Relaxed structures: P4/mmm Sr2Nb5O9(001) on P63/mmc Ti2InN(10-10)

5 cells of Sr2Nb5O9(001) on 2 of Ti2InN(10-10), with [110] along [1-210]; the film is strained by +4.7% and −4.4% in the plane and +0.1% along its normal. The learned potential PET-MAD placed the film on the substrate, for up to three pairs of terminations. DFT then relaxed up to 6 Å on each side of the interface, with the rest of the substrate held and the rest of the film rigid, and the same atoms of each slab alone.

The interface (20 In, 20 N, 25 Nb, 45 O, 10 Sr and 40 Ti atoms), relaxed in r2SCAN+rVV10:
160
Lattice="-6.1299 0 0 -3.0649 -13.9992 0 0 0 40.32" pbc="T T F"
In -6.125 -3.501 7.37
In -3.06 -3.501 7.37
Ti -4.598 -5.873 8.592
Ti -1.534 -5.873 8.592
Ti -4.591 -1.134 8.593
Ti -1.526 -1.134 8.593
N -6.13 -6.998 9.269
N -3.065 -6.998 9.269
N -6.129 -0.005 9.262
N -3.064 -0.005 9.262
In -4.597 -3.5 10.142
In -1.532 -3.5 10.142
Ti -7.661 -12.967 10.205
Ti -4.596 -12.967 10.205
Ti -7.66 -8.037 10.208
Ti -4.596 -8.037 10.208
In -6.128 -10.502 10.743
In -3.063 -10.502 10.743
Ti -6.132 -5.874 11.117
Ti -3.067 -5.874 11.117
Ti -6.129 -1.125 11.116
Ti -3.064 -1.125 11.116
N -7.662 -13.982 11.983
N -4.597 -13.982 11.983
N -7.663 -7.015 11.983
N -4.598 -7.015 11.983
Ti -6.13 -12.871 12.845
Ti -3.065 -12.871 12.845
Ti -6.129 -8.132 12.845
Ti -3.064 -8.132 12.845
In -6.13 -3.499 12.803
In -3.065 -3.499 12.803
In -7.662 -10.499 13.704
In -4.597 -10.499 13.704
Ti -4.597 -5.877 13.704
Ti -1.532 -5.877 13.704
Ti -4.597 -1.123 13.704
Ti -1.532 -1.123 13.704
N -6.13 -7 14.588
N -3.065 -7 14.588
N -3.065 0 14.588
N 0 0 14.588
Ti -7.662 -12.877 15.473
Ti -4.597 -12.877 15.473
Ti -7.662 -8.122 15.473
Ti -4.597 -8.122 15.473
In -4.597 -3.5 15.473
In -1.532 -3.5 15.473
In -6.13 -10.508 16.203
In -3.065 -10.491 16.201
Ti -6.129 -5.863 16.346
Ti -3.064 -5.867 16.342
Ti -6.13 -1.138 16.344
Ti -3.065 -1.135 16.341
N -4.596 -6.96 17.234
N -1.532 -6.959 17.234
N -4.596 -0.041 17.233
N -1.533 -0.041 17.233
Ti -6.129 -12.925 18.108
Ti -3.064 -12.903 18.081
Ti -6.129 -8.098 18.081
Ti -3.064 -8.073 18.107
In -3.063 -3.503 18.315
In -6.129 -3.504 18.419
In -7.664 -10.498 18.638
In -4.595 -10.499 18.638
Ti -4.592 -5.91 19.022
Ti -1.535 -5.911 19.022
Ti -4.593 -1.096 19.017
Ti -1.536 -1.096 19.017
N -6.128 -6.965 19.884
N -6.129 -0.046 19.881
N -3.063 -6.841 20.032
N -3.064 -0.17 20.028
Ti -7.693 -13.021 20.787
Ti -4.566 -13.021 20.789
Ti -7.629 -7.995 20.786
Ti -4.624 -7.993 20.787
In -6.13 -10.676 20.958
In -3.065 -10.341 20.965
O -7.671 -13.291 22.823
O -4.584 -13.29 22.825
O -7.647 -7.732 22.823
O -4.606 -7.734 22.823
Nb -3.063 -6.272 22.753
O -4.601 -4.911 22.811
O -1.521 -4.913 22.81
Nb -6.127 -3.512 22.848
O -4.602 -2.112 22.81
O -1.52 -2.111 22.812
Nb -3.062 -0.752 22.754
Nb -3.062 -11.885 23.146
Nb -6.128 -9.141 23.145
O -7.659 -10.514 23.204
O -4.592 -10.509 23.206
Nb -4.622 -4.893 24.877
Nb -1.498 -4.892 24.874
O -3.061 -3.513 24.922
Nb -4.622 -2.132 24.875
Nb -1.5 -2.132 24.877
Nb -7.606 -13.356 24.956
Nb -4.646 -13.355 24.958
Nb -7.708 -7.669 24.957
Nb -4.537 -7.666 24.953
O -6.125 -6.317 24.953
O -6.126 -0.708 24.954
O -6.126 -11.927 25.1
O -3.059 -9.098 25.1
Nb -7.656 -10.511 25.193
Nb -4.591 -10.513 25.194
Nb -6.131 -3.513 26.934
Nb -3.066 -11.95 27.014
Nb -6.131 -9.074 27.014
Nb -3.067 -6.276 26.954
Nb -3.067 -0.75 26.954
O -7.67 -13.358 27.104
O -4.589 -13.36 27.109
O -7.654 -7.664 27.108
O -4.605 -7.666 27.103
O -4.591 -4.89 27.078
O -1.537 -4.894 27.075
O -4.592 -2.135 27.076
O -1.537 -2.131 27.077
O -7.655 -10.521 27.294
O -4.589 -10.503 27.295
Sr -6.07 -11.912 28.874
Sr -3.005 -9.113 28.874
Sr -6.07 -6.313 28.874
Sr -3.005 -3.513 28.874
Sr -6.07 -0.713 28.874
O -3.1 -11.911 29.081
O -6.165 -9.111 29.081
O -3.1 -6.311 29.081
O -6.165 -3.512 29.081
O -3.1 -0.712 29.081
O -7.619 -13.277 31.028
O -4.567 -13.317 31.025
Nb -3.003 -11.898 31.028
O -7.632 -10.517 31.025
O -4.554 -10.477 31.028
Nb -6.068 -9.099 31.028
O -7.619 -7.678 31.028
O -4.567 -7.717 31.025
Nb -3.003 -6.299 31.028
O -4.554 -4.878 31.028
O -1.502 -4.918 31.025
Nb -6.068 -3.499 31.028
O -4.567 -2.118 31.025
O -1.489 -2.078 31.028
Nb -3.003 -0.699 31.028
Sr -5.876 -11.893 32.685
Sr -2.811 -9.093 32.685
Sr -5.876 -6.293 32.685
Sr -2.811 -3.494 32.685
Sr -5.876 -0.694 32.685
O -3.216 -11.922 32.978
O -6.281 -9.122 32.978
O -3.216 -6.322 32.978
O -6.281 -3.522 32.978
O -3.216 -0.722 32.978

The strained slab of P4/mmm Sr2Nb5O9(001) alone (25 Nb, 45 O and 10 Sr atoms), relaxed in r2SCAN+rVV10:
80
Lattice="-6.1299 0 0 -3.0649 -13.9992 0 0 0 24" pbc="T T F"
O -7.649 -13.319 6.986
O -4.584 -13.319 6.986
O -7.65 -10.517 6.986
O -4.582 -10.517 6.986
O -7.65 -7.72 6.986
O -4.583 -7.72 6.986
O -4.583 -4.918 6.986
O -1.519 -4.919 6.986
O -4.585 -2.118 6.986
O -1.518 -2.118 6.986
Nb -3.052 -11.916 7.079
Nb -6.117 -9.116 7.082
Nb -3.052 -6.317 7.079
Nb -6.117 -3.516 7.08
Nb -3.052 -0.718 7.08
Nb -7.647 -13.319 9.035
Nb -4.583 -13.317 9.032
Nb -7.651 -10.519 9.032
Nb -4.579 -10.52 9.035
Nb -7.648 -7.718 9.035
Nb -4.581 -7.716 9.032
Nb -4.58 -4.92 9.034
Nb -1.52 -4.919 9.032
Nb -4.584 -2.118 9.032
Nb -1.516 -2.119 9.035
O -6.116 -11.917 9.121
O -3.051 -9.118 9.12
O -6.116 -6.318 9.121
O -3.051 -3.518 9.121
O -6.116 -0.718 9.121
Nb -3.057 -11.919 11.059
Nb -6.122 -9.119 11.059
Nb -3.057 -6.319 11.059
Nb -6.122 -3.519 11.059
Nb -3.057 -0.72 11.059
O -7.652 -13.316 11.212
O -4.586 -13.322 11.209
O -7.652 -10.521 11.209
O -4.586 -10.516 11.211
O -7.652 -7.716 11.211
O -4.586 -7.722 11.209
O -4.586 -4.916 11.211
O -1.522 -4.921 11.209
O -4.586 -2.122 11.209
O -1.521 -2.116 11.211
Sr -6.062 -11.919 12.938
Sr -2.998 -9.119 12.938
Sr -6.063 -6.319 12.938
Sr -2.998 -3.519 12.938
Sr -6.063 -0.719 12.938
O -3.092 -11.917 13.146
O -6.157 -9.118 13.146
O -3.092 -6.318 13.146
O -6.157 -3.518 13.146
O -3.092 -0.718 13.146
O -7.612 -13.284 15.093
O -4.559 -13.323 15.09
Nb -2.995 -11.905 15.093
O -7.624 -10.524 15.09
O -4.547 -10.484 15.093
Nb -6.06 -9.105 15.093
O -7.612 -7.684 15.093
O -4.559 -7.724 15.09
Nb -2.995 -6.305 15.093
O -4.547 -4.884 15.093
O -1.494 -4.924 15.09
Nb -6.06 -3.505 15.093
O -4.559 -2.124 15.09
O -1.482 -2.084 15.093
Nb -2.995 -0.705 15.093
Sr -5.868 -11.899 16.75
Sr -2.803 -9.1 16.75
Sr -5.868 -6.3 16.75
Sr -2.803 -3.5 16.75
Sr -5.868 -0.7 16.75
O -3.208 -11.928 17.043
O -6.273 -9.128 17.043
O -3.208 -6.328 17.043
O -6.273 -3.528 17.043
O -3.208 -0.729 17.043

The interface (20 In, 20 N, 25 Nb, 45 O, 10 Sr and 40 Ti atoms), relaxed in r2SCAN+rVV10:
160
Lattice="-6.1299 0 0 -3.0649 -13.9992 0 0 0 40.32" pbc="T T F"
In -6.125 -3.501 6.814
In -3.06 -3.501 6.814
Ti -4.598 -5.873 8.035
Ti -1.534 -5.873 8.035
Ti -4.591 -1.134 8.036
Ti -1.526 -1.134 8.036
N -6.13 -6.998 8.712
N -3.065 -6.998 8.712
N -6.129 -0.005 8.705
N -3.064 -0.005 8.705
Ti -7.661 -12.967 9.649
Ti -4.596 -12.967 9.649
In -4.597 -3.5 9.585
In -1.532 -3.5 9.585
Ti -7.66 -8.037 9.651
Ti -4.596 -8.037 9.651
In -6.128 -10.502 10.186
In -3.063 -10.502 10.186
Ti -6.132 -5.874 10.56
Ti -3.067 -5.874 10.56
Ti -6.129 -1.125 10.559
Ti -3.064 -1.125 10.559
N -7.662 -13.982 11.427
N -4.597 -13.982 11.427
N -7.663 -7.015 11.426
N -4.598 -7.015 11.426
In -6.13 -3.499 12.246
In -3.065 -3.499 12.246
Ti -6.13 -12.871 12.289
Ti -3.065 -12.871 12.289
Ti -6.129 -8.132 12.289
Ti -3.064 -8.132 12.289
In -7.662 -10.499 13.147
In -4.597 -10.499 13.147
Ti -4.597 -5.877 13.147
Ti -1.532 -5.877 13.147
Ti -4.597 -1.123 13.147
Ti -1.532 -1.123 13.147
N -6.13 -7 14.032
N -3.065 -7 14.032
N -3.065 0 14.032
N 0 0 14.032
Ti -7.662 -12.877 14.916
Ti -4.597 -12.877 14.916
Ti -7.662 -8.122 14.916
Ti -4.597 -8.122 14.916
In -4.597 -3.5 14.916
In -1.532 -3.5 14.916
In -6.12 -10.499 15.786
In -3.072 -10.499 15.758
Ti -6.13 -5.865 15.772
Ti -3.065 -5.865 15.773
Ti -6.131 -1.134 15.774
Ti -3.066 -1.133 15.773
N -4.6 -6.977 16.652
N -1.531 -6.98 16.651
N -4.596 -0.018 16.652
N -1.536 -0.021 16.652
Ti -6.129 -12.868 17.517
Ti -3.069 -12.871 17.505
Ti -6.129 -8.129 17.517
Ti -3.07 -8.126 17.504
In -6.131 -3.496 17.785
In -3.066 -3.501 17.784
In -7.692 -10.499 18.34
In -4.571 -10.498 18.404
Ti -4.599 -5.948 18.423
Ti -1.532 -5.938 18.419
Ti -4.597 -1.059 18.42
Ti -1.535 -1.049 18.423
N -6.128 -6.969 19.371
N -3.067 -6.967 19.353
N -6.134 -0.031 19.355
N -3.063 -0.025 19.369
Ti -7.674 -12.866 19.974
Ti -7.67 -8.133 19.967
Ti -4.588 -12.882 20.052
Ti -4.587 -8.113 20.052
In -6.176 -10.502 20.905
In -3.001 -10.49 21.153
O -2.507 -4.968 23.504
O -4.994 -1.967 23.507
O -4.974 -13.534 23.559
Sr -8.538 -13.238 23.575
O -2.549 -10.433 23.555
Sr -2.358 -7.692 23.563
O -4.882 -7.465 23.564
Sr -5.038 -4.902 23.638
Sr -2.436 -2.013 23.624
Sr -5.095 -10.421 23.826
O -6.762 -3.472 25.22
O -6.759 -11.856 25.27
O -6.771 -9.044 25.279
O -6.777 -6.25 25.323
Nb -5.271 -13.276 25.426
Nb -8.284 -10.456 25.425
Nb -5.242 -7.623 25.435
Nb -2.167 -4.861 25.392
Nb -5.284 -2.057 25.404
O -3.704 -11.889 25.52
O -3.681 -3.442 25.46
O -3.724 -0.634 25.505
O -3.713 -9.038 25.59
O -0.633 -0.716 25.562
O -3.717 -6.219 25.671
O -5.253 -13.24 27.385
O -8.212 -10.474 27.367
O -5.376 -7.66 27.386
O -2.043 -4.806 27.359
O -5.208 -2.138 27.369
Sr -8.355 -13.286 27.526
Sr -2.159 -7.642 27.528
Sr -2.246 -2.062 27.539
Sr -5.22 -10.46 27.595
Sr -5.252 -4.859 27.56
O -6.768 -11.865 29.312
O -3.701 -11.864 29.313
O -6.766 -9.064 29.313
O -3.703 -9.065 29.312
O -6.768 -6.265 29.312
O -3.701 -6.264 29.313
O -6.766 -3.465 29.313
O -3.703 -3.466 29.312
O -3.701 -0.665 29.313
O -0.638 -0.666 29.312
Nb -5.233 -13.264 29.452
Nb -8.298 -10.464 29.452
Nb -5.233 -7.664 29.452
Nb -2.168 -4.864 29.452
Nb -5.233 -2.064 29.452
O -8.298 -13.262 31.372
O -5.233 -10.463 31.372
O -2.168 -7.663 31.372
O -5.233 -4.863 31.372
O -2.168 -2.063 31.372
Nb -6.76 -11.866 31.5
Nb -3.702 -11.864 31.502
Nb -6.767 -9.064 31.502
Nb -3.695 -9.066 31.5
Nb -6.76 -6.266 31.5
Nb -3.702 -6.264 31.502
Nb -6.767 -3.465 31.502
Nb -3.695 -3.466 31.5
Nb -3.702 -0.665 31.502
Nb -0.63 -0.666 31.5
Nb -5.229 -13.257 33.451
Nb -8.294 -10.457 33.451
Nb -5.229 -7.657 33.451
Nb -2.165 -4.857 33.451
Nb -5.229 -2.057 33.451
O -6.764 -11.862 33.557
O -3.701 -11.861 33.559
O -6.766 -9.061 33.559
O -3.7 -9.062 33.557
O -6.764 -6.262 33.557
O -3.701 -6.261 33.559
O -6.766 -3.461 33.559
O -3.7 -3.462 33.557
O -3.701 -0.661 33.559
O -0.635 -0.663 33.557

The strained slab of P4/mmm Sr2Nb5O9(001) alone (25 Nb, 45 O and 10 Sr atoms), relaxed in r2SCAN+rVV10:
80
Lattice="-6.1299 0 0 -3.0649 -13.9992 0 0 0 24" pbc="T T F"
O -5.497 -13.454 6.959
O -2.429 -10.27 6.96
O -4.919 -7.723 6.986
O -2.508 -4.846 6.972
O -4.921 -2.029 6.989
Sr -8.074 -13.351 7.278
Sr -5.01 -10.369 7.278
Sr -2.381 -7.678 7.28
Sr -5.015 -4.851 7.289
Sr -2.381 -2.055 7.281
O -6.753 -6.249 8.725
O -6.755 -3.474 8.744
O -3.637 -11.932 8.795
O -6.702 -11.793 8.793
O -6.787 -9.027 8.823
O -0.654 -0.696 8.814
Nb -5.188 -13.257 8.879
Nb -8.253 -10.467 8.881
Nb -5.26 -7.649 8.922
Nb -2.139 -4.863 8.896
Nb -5.26 -2.072 8.927
O -3.698 -6.271 9.034
O -3.744 -9.094 9.083
O -3.7 -3.456 9.051
O -3.745 -0.633 9.077
O -5.199 -13.215 10.829
O -8.264 -10.511 10.831
O -2.047 -4.867 10.838
O -5.36 -7.631 10.856
O -5.362 -2.086 10.859
Sr -8.281 -13.272 11.106
Sr -5.214 -10.455 11.102
Sr -2.17 -7.673 11.092
Sr -5.24 -4.863 11.113
Sr -2.168 -2.059 11.09
O -6.774 -11.865 12.796
O -3.707 -11.864 12.797
O -6.772 -9.065 12.797
O -3.709 -9.066 12.796
O -6.774 -6.266 12.796
O -3.707 -6.265 12.797
O -6.772 -3.465 12.797
O -3.709 -3.466 12.796
O -3.707 -0.665 12.797
O -0.644 -0.666 12.796
Nb -5.239 -13.264 12.935
Nb -8.304 -10.464 12.935
Nb -5.239 -7.665 12.935
Nb -2.174 -4.865 12.935
Nb -5.239 -2.065 12.935
O -8.304 -13.263 14.856
O -5.239 -10.463 14.856
O -2.174 -7.663 14.856
O -5.239 -4.863 14.856
O -2.174 -2.063 14.856
Nb -6.766 -11.866 14.984
Nb -3.708 -11.864 14.985
Nb -6.773 -9.065 14.985
Nb -3.701 -9.066 14.984
Nb -6.766 -6.267 14.984
Nb -3.708 -6.265 14.985
Nb -6.773 -3.465 14.985
Nb -3.701 -3.467 14.984
Nb -3.708 -0.665 14.985
Nb -0.636 -0.667 14.984
Nb -5.236 -13.257 16.935
Nb -8.3 -10.457 16.935
Nb -5.236 -7.657 16.935
Nb -2.171 -4.857 16.935
Nb -5.236 -2.058 16.935
O -6.771 -11.862 17.041
O -3.707 -11.861 17.043
O -6.772 -9.061 17.043
O -3.705 -9.063 17.041
O -6.771 -6.263 17.041
O -3.707 -6.261 17.043
O -6.772 -3.462 17.043
O -3.705 -3.463 17.041
O -3.707 -0.662 17.043
O -0.641 -0.663 17.041
